Relaxed structures from a DFT study of the reaction (O)2Hf(NEtMe)2* + H2O → (O)2Hf(NEtMe)(OH)* + HNEtMe (co-reactant's ligand exchange; following O-H* + Hf(NEtMe)4 → O-Hf(NEtMe)3* + HNEtMe and then O-H* + O-Hf(NEtMe)3* → (O)2Hf(NEtMe)2* + HNEtMe; the grafted Hf is bonded to three O of the surface) on hydroxylated monoclinic HfO2(-111), with 2.3 terminal OH and 2.3 bridging OH per nm²

They can include metastable forms and reference structures, such as a clean host or a free molecule. Learned potentials proposed many of the starting structures, and made any amorphous part.

A slab (C3H19Hf37NO79), relaxed in r2SCAN+rVV10 with the first 45 atoms held:
139
Lattice="11.8704 0 0 -4.9449 11.0328 0 0 0 27.5" pbc="T T F"
H 5.751 0.775 6.004
H 0.148 4.439 6
H 6.411 8.122 6.001
O 6.536 0.742 6.556
O 0.933 4.409 6.553
O 7.196 8.091 6.554
H 7.313 2.317 6.789
H 1.708 5.995 6.787
H -3.897 9.674 6.787
O 7.827 3.063 7.194
O 2.221 6.74 7.193
O -3.384 10.418 7.194
O 10.59 0.437 7.717
O 4.985 4.115 7.717
O -0.62 7.793 7.717
O 4.18 0.523 7.891
O -1.425 4.201 7.891
O 4.84 7.878 7.891
O 1.743 1.992 8.309
Hf 9.5 2.307 8.263
O 8.008 5.67 8.308
Hf 3.895 5.984 8.263
O 2.403 9.348 8.307
Hf -1.71 9.662 8.263
Hf 6.26 0.164 8.485
O 8.253 0.694 8.528
Hf 3.756 2.563 8.468
Hf 0.655 3.841 8.484
O 2.648 4.372 8.528
Hf -1.849 6.241 8.467
Hf 6.92 7.519 8.484
O -2.957 8.05 8.527
Hf 4.416 9.918 8.467
Hf 0.508 0.409 8.787
Hf 6.774 4.087 8.787
Hf 1.168 7.764 8.787
O 5.817 2.116 9.188
O 0.213 5.793 9.187
O 6.478 9.47 9.187
O -0.556 2.245 9.378
O 5.71 5.923 9.378
O 0.104 9.6 9.378
O 8.502 3.201 9.728
O 2.897 6.879 9.728
O -2.708 10.556 9.728
O 3.696 2.774 10.435
O -1.909 6.454 10.435
O 4.369 10.128 10.435
O 6.618 0.151 10.786
O 1.006 3.829 10.791
O 7.283 7.51 10.792
O 0.207 0.297 10.941
O 6.462 3.972 10.935
O 0.87 7.656 10.945
Hf 5.486 1.98 11.298
Hf -0.128 5.668 11.314
Hf 6.162 9.327 11.299
Hf -0.265 2.279 11.544
Hf 5.993 5.963 11.524
Hf 0.4 9.634 11.543
O 4.219 0.416 11.603
O -1.381 4.082 11.613
O 4.883 7.769 11.594
O 9.63 1.676 11.679
Hf 8.516 3.486 11.739
O 4.015 5.356 11.676
O -1.575 9.041 11.697
Hf 2.908 7.167 11.76
Hf -2.699 10.85 11.752
Hf 8.367 0.111 11.985
Hf 2.744 3.8 11.991
Hf -2.825 7.467 12.019
O 8.019 5.468 12.324
O 1.755 1.805 12.352
O 2.457 9.144 12.351
O 7.242 1.952 12.505
O 1.622 5.629 12.525
O -3.963 9.299 12.525
O 4.522 2.993 12.851
O -1.075 6.646 12.861
O 5.222 10.354 12.854
O 0.447 9.957 13.548
O -0.292 2.522 13.6
O 5.965 6.23 13.559
O 8.827 3.538 13.917
O 3.227 7.207 13.945
O -2.425 10.928 13.907
O 2.384 3.657 14.105
O -3.173 7.316 14.138
O 3.106 11.014 14.089
Hf 7.667 5.32 14.435
Hf 1.479 1.679 14.51
Hf 2.16 9.044 14.504
O 5.612 1.401 14.742
Hf 7.592 1.919 14.802
Hf 4.478 3.209 14.814
Hf 1.996 5.616 14.822
O 6.267 8.74 14.761
Hf -3.608 9.298 14.826
Hf 5.167 10.548 14.819
O -0.091 5.075 14.85
Hf -1.088 6.932 14.906
O 0.904 7.469 14.923
O 0.249 0.09 15.05
Hf -1.272 3.431 15.05
O 6.494 3.741 14.964
Hf -0.588 10.847 14.996
Hf 5.049 7.117 15.087
O -1.491 8.991 15.238
O 9.665 1.562 15.436
O 4.055 5.212 15.363
O 3.265 1.666 15.577
O 3.938 9.021 15.596
O 9.292 5.331 15.747
O 0.425 2.7 16.132
O 6.728 6.308 16.061
O 1.064 10.057 16.097
H 0.956 3.406 16.549
H 1.576 10.798 16.509
O 7.306 1.356 16.738
O -3.69 8.656 16.739
O 1.777 5.325 16.792
O -1.318 7.004 17.087
H 0.96 5.63 17.202
Hf 8.401 6.813 17.167
H 8.114 1.297 17.255
H -0.982 7.848 17.413
H 7.611 4.12 17.903
H 9.313 4.323 18.417
C 8.285 4.169 18.767
N 7.911 6.57 19.112
H 8.249 3.189 19.244
H 7.529 8.597 19.5
C 7.87 5.264 19.738
C 7.496 7.632 20.009
H 6.854 5.055 20.108
H 6.47 7.473 20.369
H 8.531 5.244 20.619
H 8.149 7.689 20.891

A slab (C3H19Hf37NO79), relaxed in r2SCAN+rVV10 with the first 45 atoms held:
139
Lattice="11.8704 0 0 -4.9449 11.0328 0 0 0 27.5" pbc="T T F"
H 5.751 0.775 6.004
H 0.148 4.439 6
H 6.411 8.122 6.001
O 6.536 0.742 6.556
O 0.933 4.409 6.553
O 7.196 8.091 6.554
H 7.313 2.317 6.789
H 1.708 5.995 6.787
H -3.897 9.674 6.787
O 7.827 3.063 7.194
O 2.221 6.74 7.193
O -3.384 10.418 7.194
O 10.59 0.437 7.717
O 4.985 4.115 7.717
O -0.62 7.793 7.717
O 4.18 0.523 7.891
O -1.425 4.201 7.891
O 4.84 7.878 7.891
O 1.743 1.992 8.309
Hf 9.5 2.307 8.263
O 8.008 5.67 8.308
Hf 3.895 5.984 8.263
O 2.403 9.348 8.307
Hf -1.71 9.662 8.263
Hf 6.26 0.164 8.485
O 8.253 0.694 8.528
Hf 3.756 2.563 8.468
Hf 0.655 3.841 8.484
O 2.648 4.372 8.528
Hf -1.849 6.241 8.467
Hf 6.92 7.519 8.484
O -2.957 8.05 8.527
Hf 4.416 9.918 8.467
Hf 0.508 0.409 8.787
Hf 6.774 4.087 8.787
Hf 1.168 7.764 8.787
O 5.817 2.116 9.188
O 0.213 5.793 9.187
O 6.478 9.47 9.187
O -0.556 2.245 9.378
O 5.71 5.923 9.378
O 0.104 9.6 9.378
O 8.502 3.201 9.728
O 2.897 6.879 9.728
O -2.708 10.556 9.728
O 3.696 2.767 10.433
O -1.908 6.458 10.438
O 4.367 10.125 10.435
O 6.617 0.149 10.786
O 1.003 3.832 10.789
O 7.283 7.509 10.794
O 0.206 0.296 10.941
O 6.464 3.972 10.935
O 0.87 7.655 10.945
Hf 5.489 1.978 11.297
Hf -0.132 5.671 11.316
Hf 6.163 9.327 11.299
Hf -0.266 2.28 11.544
Hf 5.994 5.962 11.522
Hf 0.399 9.632 11.544
O 4.221 0.416 11.611
O -1.383 4.085 11.611
O 4.884 7.769 11.602
O 9.628 1.677 11.677
Hf 8.516 3.487 11.74
O 4.013 5.356 11.667
O -1.576 9.042 11.696
Hf 2.909 7.166 11.759
Hf -2.701 10.852 11.754
Hf 8.366 0.11 11.984
Hf 2.745 3.798 11.98
Hf -2.823 7.468 12.026
O 1.751 1.807 12.35
O 8.021 5.47 12.327
O 2.456 9.141 12.354
O 7.243 1.951 12.504
O 1.62 5.628 12.529
O -3.961 9.298 12.523
O 4.529 3 12.844
O -1.07 6.655 12.872
O 5.22 10.359 12.85
O -0.295 2.532 13.596
O 5.954 6.207 13.558
O 0.442 9.941 13.551
O 8.823 3.538 13.919
O 3.218 7.194 13.942
O -2.429 10.935 13.911
O 2.399 3.661 14.085
O 3.1 11.01 14.089
O -3.173 7.309 14.151
Hf 7.669 5.316 14.436
Hf 1.468 1.688 14.516
Hf 2.154 9.04 14.508
O 5.605 1.403 14.726
O 6.257 8.739 14.737
Hf 7.589 1.92 14.798
Hf 4.479 3.21 14.806
O -0.091 5.078 14.843
Hf 1.974 5.601 14.81
Hf -3.615 9.301 14.828
Hf 5.161 10.548 14.815
Hf -1.086 6.927 14.928
O 0.24 0.093 15.04
O 6.488 3.742 14.963
O 0.914 7.457 14.975
Hf -0.594 10.848 14.991
Hf -1.271 3.426 15.064
Hf 5.044 7.122 15.073
O -1.494 8.994 15.238
O 9.657 1.559 15.431
O 4.043 5.232 15.418
O 3.265 1.679 15.576
O 3.934 9.015 15.595
O 9.288 5.318 15.769
O 0.416 2.701 16.119
O 6.725 6.318 16.051
O 1.06 10.065 16.094
H 0.926 3.461 16.51
H 1.571 10.81 16.502
O 7.291 1.355 16.731
O 1.708 4.992 16.732
O -3.736 8.681 16.729
O -1.383 7.053 17.09
Hf 8.379 6.824 17.158
H 8.087 1.3 17.267
H 2.513 4.927 17.253
H -1.052 7.907 17.394
H 5.316 6.935 18.408
H 6.227 8.457 18.538
N 7.947 6.428 19.092
C 5.793 7.629 19.107
H -2.162 5.271 19.181
C 8.882 5.593 19.825
H 5.018 8.036 19.756
C 6.857 6.908 19.92
H 8.397 4.691 20.221
H 6.396 6.058 20.447
H -2.541 6.133 20.672
H 7.244 7.58 20.702

A slab (C3H19Hf37NO79), relaxed in r2SCAN+rVV10 with the first 45 atoms held:
139
Lattice="11.8704 0 0 -4.9449 11.0328 0 0 0 27.5" pbc="T T F"
H 5.751 0.775 6.004
H 0.148 4.439 6
H 6.411 8.122 6.001
O 6.536 0.742 6.556
O 0.933 4.409 6.553
O 7.196 8.091 6.554
H 7.313 2.317 6.789
H 1.708 5.995 6.787
H -3.897 9.674 6.787
O 7.827 3.063 7.194
O 2.221 6.74 7.193
O -3.384 10.418 7.194
O 10.59 0.437 7.717
O 4.985 4.115 7.717
O -0.62 7.793 7.717
O 4.18 0.523 7.891
O -1.425 4.201 7.891
O 4.84 7.878 7.891
O 1.743 1.992 8.309
Hf 9.5 2.307 8.263
O 8.008 5.67 8.308
Hf 3.895 5.984 8.263
O 2.403 9.348 8.307
Hf -1.71 9.662 8.263
Hf 6.26 0.164 8.485
O 8.253 0.694 8.528
Hf 3.756 2.563 8.468
Hf 0.655 3.841 8.484
O 2.648 4.372 8.528
Hf -1.849 6.241 8.467
Hf 6.92 7.519 8.484
O -2.957 8.05 8.527
Hf 4.416 9.918 8.467
Hf 0.508 0.409 8.787
Hf 6.774 4.087 8.787
Hf 1.168 7.764 8.787
O 5.817 2.116 9.188
O 0.213 5.793 9.187
O 6.478 9.47 9.187
O -0.556 2.245 9.378
O 5.71 5.923 9.378
O 0.104 9.6 9.378
O 8.502 3.201 9.728
O 2.897 6.879 9.728
O -2.708 10.556 9.728
O 3.695 2.766 10.434
O -1.909 6.457 10.437
O 4.368 10.126 10.435
O 6.617 0.149 10.786
O 1.003 3.832 10.789
O 7.283 7.511 10.795
O 0.205 0.296 10.941
O 6.463 3.972 10.935
O 0.87 7.655 10.945
Hf 5.489 1.978 11.296
Hf -0.132 5.671 11.318
Hf 6.163 9.327 11.299
Hf -0.267 2.28 11.544
Hf 5.995 5.962 11.521
Hf 0.399 9.632 11.544
O 4.221 0.416 11.61
O -1.384 4.084 11.612
O 4.884 7.768 11.601
O 9.628 1.676 11.678
Hf 8.516 3.486 11.74
O 4.014 5.356 11.668
O -1.577 9.043 11.695
Hf 2.909 7.166 11.759
Hf -2.7 10.853 11.753
Hf 8.366 0.109 11.985
Hf 2.745 3.798 11.98
Hf -2.822 7.468 12.026
O 1.751 1.807 12.349
O 8.02 5.47 12.326
O 2.456 9.141 12.354
O 7.242 1.95 12.505
O 1.621 5.628 12.528
O -3.962 9.3 12.526
O 4.531 3.001 12.844
O -1.071 6.654 12.872
O 5.22 10.357 12.852
O -0.297 2.53 13.596
O 5.955 6.21 13.558
O 0.442 9.94 13.552
O 8.82 3.536 13.919
O 3.218 7.194 13.942
O -2.429 10.935 13.91
O 2.399 3.66 14.083
O -3.178 7.314 14.146
O 3.1 11.009 14.09
Hf 7.67 5.319 14.436
Hf 1.468 1.689 14.516
Hf 2.154 9.037 14.508
O 5.605 1.403 14.729
O 6.261 8.739 14.748
Hf 7.589 1.92 14.797
Hf 4.478 3.211 14.806
O -0.088 5.076 14.838
Hf 1.972 5.601 14.809
Hf -3.611 9.302 14.821
Hf 5.162 10.547 14.817
Hf -1.091 6.926 14.934
O 0.242 0.092 15.042
O 6.49 3.742 14.972
O 0.914 7.456 14.977
Hf -0.593 10.847 14.992
Hf -1.271 3.428 15.061
Hf 5.046 7.119 15.075
O -1.496 8.994 15.234
O 9.657 1.559 15.432
O 4.043 5.229 15.414
O 3.265 1.679 15.576
O 3.934 9.014 15.595
O 9.292 5.331 15.748
O 0.414 2.701 16.118
O 6.718 6.31 16.057
O 1.06 10.064 16.095
H 0.924 3.462 16.509
H 1.572 10.808 16.504
O 7.296 1.361 16.736
O 1.709 4.989 16.73
O -3.719 8.675 16.737
O -1.371 7.031 17.089
H 2.514 4.926 17.25
Hf 8.376 6.834 17.171
H 8.104 1.3 17.252
H -1.002 7.851 17.436
H 7.522 4.181 17.902
H 9.226 4.333 18.426
C 8.192 4.207 18.771
N 7.872 6.614 19.118
H 8.125 3.226 19.242
H 7.557 8.651 19.51
C 7.804 5.31 19.744
C 7.504 7.688 20.02
H 6.785 5.123 20.12
H 6.48 7.56 20.399
H 8.468 5.275 20.622
H 8.173 7.727 20.891

A slab (C3H19Hf37NO79), relaxed in r2SCAN+rVV10 with the first 45 atoms held:
139
Lattice="11.8704 0 0 -4.9449 11.0328 0 0 0 27.5" pbc="T T F"
H 5.751 0.775 6.004
H 0.148 4.439 6
H 6.411 8.122 6.001
O 6.536 0.742 6.556
O 0.933 4.409 6.553
O 7.196 8.091 6.554
H 7.313 2.317 6.789
H 1.708 5.995 6.787
H -3.897 9.674 6.787
O 7.827 3.063 7.194
O 2.221 6.74 7.193
O -3.384 10.418 7.194
O 10.59 0.437 7.717
O 4.985 4.115 7.717
O -0.62 7.793 7.717
O 4.18 0.523 7.891
O -1.425 4.201 7.891
O 4.84 7.878 7.891
O 1.743 1.992 8.309
Hf 9.5 2.307 8.263
O 8.008 5.67 8.308
Hf 3.895 5.984 8.263
O 2.403 9.348 8.307
Hf -1.71 9.662 8.263
Hf 6.26 0.164 8.485
O 8.253 0.694 8.528
Hf 3.756 2.563 8.468
Hf 0.655 3.841 8.484
O 2.648 4.372 8.528
Hf -1.849 6.241 8.467
Hf 6.92 7.519 8.484
O -2.957 8.05 8.527
Hf 4.416 9.918 8.467
Hf 0.508 0.409 8.787
Hf 6.774 4.087 8.787
Hf 1.168 7.764 8.787
O 5.817 2.116 9.188
O 0.213 5.793 9.187
O 6.478 9.47 9.187
O -0.556 2.245 9.378
O 5.71 5.923 9.378
O 0.104 9.6 9.378
O 8.502 3.201 9.728
O 2.897 6.879 9.728
O -2.708 10.556 9.728
O 3.7 2.764 10.434
O -1.906 6.431 10.43
O 4.36 10.129 10.431
O 6.624 0.16 10.8
O 1.006 3.831 10.782
O 7.261 7.505 10.786
O 0.199 0.302 10.92
O 6.459 3.97 10.937
O 0.867 7.647 10.948
Hf 5.498 1.987 11.299
Hf -0.127 5.666 11.312
Hf 6.148 9.322 11.29
Hf -0.257 2.265 11.512
Hf 0.404 9.632 11.549
O 4.237 0.411 11.612
O -1.367 4.077 11.639
Hf 5.985 5.958 11.578
O 4.869 7.764 11.604
O 9.637 1.688 11.695
Hf 8.522 3.507 11.74
O 4 5.35 11.691
O -1.571 9.036 11.669
Hf -2.689 10.85 11.735
Hf 2.908 7.16 11.774
Hf 8.368 0.118 11.99
Hf 2.741 3.788 11.985
Hf -2.85 7.488 11.96
O 1.776 1.786 12.328
O 8.03 5.464 12.309
O 2.444 9.135 12.357
O 7.271 1.987 12.519
O -3.972 9.335 12.472
O 1.597 5.616 12.551
O 4.514 2.982 12.842
O 5.212 10.35 12.835
O -1.084 6.659 12.868
O -0.253 2.445 13.573
O 5.969 6.229 13.589
O 0.405 9.892 13.571
O -2.391 10.884 13.908
O 3.183 7.187 13.987
O -3.218 7.376 14.006
O 2.36 3.627 14.077
O 8.892 3.642 14.062
O 3.084 11.01 14.07
Hf 1.539 1.636 14.496
Hf 7.698 5.394 14.467
Hf 2.126 9.009 14.514
O 5.615 1.367 14.733
O 6.248 8.708 14.742
Hf 7.584 1.922 14.807
Hf 4.496 3.212 14.797
Hf 1.925 5.581 14.817
Hf -3.63 9.301 14.798
Hf 5.15 10.518 14.795
O 6.497 3.71 14.858
O -0.231 5.059 14.92
Hf -1.182 6.95 14.857
O 0.241 0.081 14.986
Hf -1.172 3.265 15.03
O 0.868 7.423 15.008
Hf -0.579 10.816 15.035
Hf 4.988 7.132 15.234
O -1.515 8.939 15.328
O 9.656 1.498 15.434
O 3.971 5.19 15.392
O 3.296 1.647 15.578
O 3.89 9.058 15.593
O 6.573 6.008 15.995
O 9.166 5.958 15.988
O 0.503 2.628 16.114
O 1.076 10.049 16.112
H 0.988 3.409 16.508
H 1.591 10.793 16.513
O 7.287 1.387 16.748
O 1.66 4.953 16.738
O -3.729 8.807 16.734
H 8.086 1.323 17.278
H 2.471 4.907 17.253
Hf 7.673 7.046 17.285
O 5.523 7.582 17.332
H 5.163 8.382 17.724
H 7.881 4.161 17.995
H 6.282 4.742 18.492
C 7.237 4.351 18.861
N 8.173 6.591 19.203
H 7.035 3.387 19.327
H -2.836 8.47 19.586
C 7.896 5.317 19.834
C -3.032 7.522 20.094
H 8.831 4.875 20.213
H -2.069 7.126 20.444
H 7.246 5.458 20.712
H 8.229 7.738 20.983
